Relaxed crystal structures

HfMnP (P-62m), relaxed in PBEsol:
{"group": "P-62m", "cell": {"a": 6.366, "c": 3.479}, "sites": [["Hf", "3g", 0.59, 0, 0.5], ["Mn", "3f", 0.2423, 0, 0], ["P", "2c", "1/3", "2/3", 0], ["P", "1b", 0, 0, 0.5]]}
